Relaxed structures: Fm-3m CaTe(100) on F-43m BAs(110)

5 cells of CaTe(100) on 6 of BAs(110), with [031] along [001]; the film is strained by +0.9% and −4.9% in the plane and +0.9% along its normal. The learned potential PET-MAD placed the film on the substrate, for up to three pairs of terminations. DFT then relaxed up to 6 Å on each side of the interface, with the rest of the substrate held and the rest of the film rigid, and the same atoms of each slab alone.

The interface (84 As, 84 B, 30 Ca and 30 Te atoms), relaxed in r2SCAN+rVV10:
228
Lattice="0 9.5609 0 -10.1409 0 0 0 0 56" pbc="T T F"
As -6.764 1.116 7.271
As -3.384 1.116 7.271
As -0.003 1.116 7.271
As -6.764 5.897 7.271
As -3.384 5.897 7.271
As -0.003 5.897 7.271
B -8.454 2.119 7.798
B -5.073 2.119 7.798
B -1.693 2.119 7.798
B -8.454 6.899 7.798
B -5.073 6.899 7.798
B -1.693 6.899 7.798
As -8.451 3.611 9.113
As -5.071 3.611 9.113
As -1.69 3.611 9.113
B -6.762 4.776 9.097
B -3.381 4.776 9.097
B -0.001 4.776 9.097
As -8.451 8.392 9.113
As -5.071 8.392 9.113
As -1.69 8.392 9.113
B -6.762 9.556 9.097
B -3.381 9.556 9.097
B -0.001 9.556 9.097
As -10.138 1.188 10.799
As -6.758 1.188 10.799
As -3.378 1.188 10.799
B -8.448 2.383 10.815
B -5.068 2.383 10.815
B -1.688 2.383 10.815
As -10.138 5.969 10.799
As -6.758 5.969 10.799
As -3.378 5.969 10.799
B -8.448 7.164 10.815
B -5.068 7.164 10.815
B -1.688 7.164 10.815
B -6.761 0 12.491
B -3.38 0 12.491
B 0 0 12.491
As -8.451 3.585 12.491
As -5.07 3.585 12.491
As -1.69 3.585 12.491
B -6.761 4.78 12.491
B -3.38 4.78 12.491
B 0 4.78 12.491
As -8.451 8.366 12.491
As -5.07 8.366 12.491
As -1.69 8.366 12.491
As -6.761 1.195 14.181
As -3.38 1.195 14.181
As 0 1.195 14.181
B -8.451 2.39 14.181
B -5.07 2.39 14.181
B -1.69 2.39 14.181
As -6.761 5.976 14.181
As -3.38 5.976 14.181
As 0 5.976 14.181
B -8.451 7.171 14.181
B -5.07 7.171 14.181
B -1.69 7.171 14.181
B -6.761 0 15.871
B -3.38 0 15.871
B 0 0 15.871
As -8.451 3.585 15.871
As -5.07 3.585 15.871
As -1.69 3.585 15.871
B -6.761 4.78 15.871
B -3.38 4.78 15.871
B 0 4.78 15.871
As -8.451 8.366 15.871
As -5.07 8.366 15.871
As -1.69 8.366 15.871
As -6.761 1.195 17.561
As -3.38 1.195 17.561
As 0 1.195 17.561
B -8.451 2.39 17.561
B -5.07 2.39 17.561
B -1.69 2.39 17.561
As -6.761 5.976 17.561
As -3.38 5.976 17.561
As 0 5.976 17.561
B -8.451 7.171 17.561
B -5.07 7.171 17.561
B -1.69 7.171 17.561
B -6.761 0 19.251
B -3.38 0 19.251
B 0 0 19.251
As -8.451 3.585 19.251
As -5.07 3.585 19.251
As -1.69 3.585 19.251
B -6.761 4.78 19.251
B -3.38 4.78 19.251
B 0 4.78 19.251
As -8.451 8.366 19.251
As -5.07 8.366 19.251
As -1.69 8.366 19.251
As -6.761 1.195 20.942
As -3.38 1.195 20.942
As 0 1.195 20.942
B -8.451 2.39 20.942
B -5.07 2.39 20.942
B -1.69 2.39 20.942
As -6.761 5.976 20.942
As -3.38 5.976 20.942
As 0 5.976 20.942
B -8.451 7.171 20.942
B -5.07 7.171 20.942
B -1.69 7.171 20.942
B -6.761 0 22.632
B -3.38 0 22.632
B 0 0 22.632
As -8.451 3.585 22.632
As -5.07 3.585 22.632
As -1.69 3.585 22.632
B -6.761 4.78 22.632
B -3.38 4.78 22.632
B 0 4.78 22.632
As -8.451 8.366 22.632
As -5.07 8.366 22.632
As -1.69 8.366 22.632
As -6.761 1.195 24.322
As -3.38 1.195 24.322
As 0 1.195 24.322
B -8.451 2.39 24.322
B -5.07 2.39 24.322
B -1.69 2.39 24.322
As -6.761 5.976 24.322
As -3.38 5.976 24.322
As 0 5.976 24.322
B -8.451 7.171 24.322
B -5.07 7.171 24.322
B -1.69 7.171 24.322
B -3.375 0.008 26.038
As -8.446 3.577 26.013
As -5.067 3.57 26.01
As -1.699 3.571 26.03
B -6.755 4.761 25.985
B -3.382 4.771 26
B -0.005 4.756 25.994
As -8.455 8.371 25.997
As -5.063 8.374 26.014
As -1.691 8.367 26.023
B -6.76 9.549 25.991
B -0.004 9.559 26
B -8.454 7.158 27.645
As -6.754 1.186 27.71
As 0.001 1.225 27.715
B -8.438 2.373 27.694
B -5.061 2.366 27.68
B -1.71 2.373 27.733
As -10.139 5.998 27.678
As -6.753 6.016 27.656
As -3.386 6.021 27.696
B -5.079 7.19 27.695
B -1.676 7.177 27.716
As -3.39 1.18 27.778
B -10.12 4.531 29.025
B -6.748 4.533 28.965
B -3.397 4.519 29.001
B -6.772 9.236 29.049
B -0.008 9.264 28.996
B -3.402 9.494 29.426
As -8.41 3.524 29.509
As -5.09 3.5 29.478
As -1.689 3.558 29.531
As -8.479 8.216 29.489
As -5.073 8.244 29.53
As -1.69 8.309 29.512
Te -3.48 0.743 31.694
Ca -6.617 1.762 32.58
Ca -2.462 3.546 32.628
Ca -4.532 7.434 32.595
Ca -0.414 9.231 32.623
Te -1.473 6.387 32.742
Te -9.633 2.582 32.823
Te -5.551 4.595 32.791
Ca -8.579 5.513 32.819
Te -7.51 8.418 32.868
Te -6.496 1.681 35.865
Ca -9.585 2.607 35.913
Te -2.516 3.538 35.863
Ca -5.533 4.567 35.907
Ca -1.488 6.421 35.882
Te -4.498 7.443 35.862
Ca -7.563 8.386 35.938
Te -0.517 9.31 35.874
Ca -3.509 0.709 36.045
Te -8.582 5.498 35.96
Te -3.508 0.713 39.106
Ca -6.55 1.669 39.106
Te -9.592 2.626 39.106
Ca -2.494 3.582 39.106
Te -5.536 4.538 39.106
Ca -8.578 5.494 39.106
Te -1.479 6.45 39.106
Ca -4.522 7.406 39.106
Te -7.564 8.362 39.106
Ca -0.465 9.318 39.106
Ca -3.508 0.713 42.314
Te -6.55 1.669 42.314
Ca -9.592 2.626 42.314
Te -2.494 3.582 42.314
Ca -5.536 4.538 42.314
Te -8.578 5.494 42.314
Ca -1.479 6.45 42.314
Te -4.522 7.406 42.314
Ca -7.564 8.362 42.314
Te -0.465 9.318 42.314
Te -3.5 0.713 45.483
Ca -6.54 1.668 45.542
Te -9.585 2.626 45.483
Ca -2.484 3.58 45.542
Te -5.528 4.538 45.483
Ca -8.569 5.492 45.542
Te -1.472 6.45 45.483
Ca -4.512 7.404 45.542
Te -7.556 8.362 45.483
Ca -0.456 9.316 45.542
Ca -3.502 0.717 48.591
Ca -9.586 2.629 48.591
Ca -5.53 4.541 48.591
Ca -1.474 6.454 48.591
Ca -7.558 8.366 48.591
Te -6.546 1.674 48.777
Te -2.49 3.586 48.777
Te -8.574 5.498 48.777
Te -4.518 7.411 48.777
Te -0.461 9.323 48.777

The strained slab of Fm-3m CaTe(100) alone (30 Ca and 30 Te atoms), relaxed in r2SCAN+rVV10:
60
Lattice="0 9.5609 0 -10.1409 0 0 0 0 30.24" pbc="T T F"
Te -3.506 0.721 7.054
Te -9.591 2.634 7.053
Te -5.533 4.545 7.054
Te -1.478 6.457 7.053
Te -7.562 8.374 7.055
Ca -6.548 1.679 7.242
Ca -2.492 3.589 7.242
Ca -8.575 5.503 7.243
Ca -4.519 7.414 7.243
Ca -0.464 9.327 7.245
Ca -3.506 0.722 10.282
Te -6.55 1.679 10.345
Ca -9.591 2.634 10.283
Te -2.493 3.592 10.347
Ca -5.535 4.546 10.283
Te -8.578 5.503 10.347
Ca -1.478 6.459 10.284
Te -4.521 7.415 10.348
Ca -7.563 8.37 10.283
Te -0.464 9.328 10.347
Te -3.512 0.724 13.515
Ca -6.554 1.68 13.515
Te -9.596 2.636 13.515
Ca -2.498 3.592 13.515
Te -5.54 4.548 13.515
Ca -8.582 5.504 13.515
Te -1.483 6.46 13.515
Ca -4.526 7.416 13.515
Te -7.568 8.372 13.515
Ca -0.469 9.328 13.515
Ca -3.512 0.724 16.724
Te -6.554 1.68 16.724
Ca -9.596 2.636 16.724
Te -2.498 3.592 16.724
Ca -5.54 4.548 16.724
Te -8.582 5.504 16.724
Ca -1.483 6.46 16.724
Te -4.526 7.416 16.724
Ca -7.568 8.372 16.724
Te -0.469 9.328 16.724
Te -3.504 0.723 19.893
Te -9.589 2.636 19.893
Te -5.532 4.548 19.893
Te -1.476 6.46 19.893
Te -7.56 8.372 19.893
Ca -6.544 1.678 19.952
Ca -2.488 3.59 19.952
Ca -8.572 5.502 19.952
Ca -4.516 7.414 19.952
Ca -0.46 9.326 19.952
Ca -3.506 0.727 23.001
Ca -9.59 2.639 23.001
Ca -5.534 4.551 23.001
Ca -1.478 6.464 23.001
Ca -7.562 8.376 23.001
Te -6.55 1.684 23.187
Te -2.493 3.596 23.187
Te -8.578 5.509 23.187
Te -4.521 7.421 23.187
Te -0.465 9.333 23.187
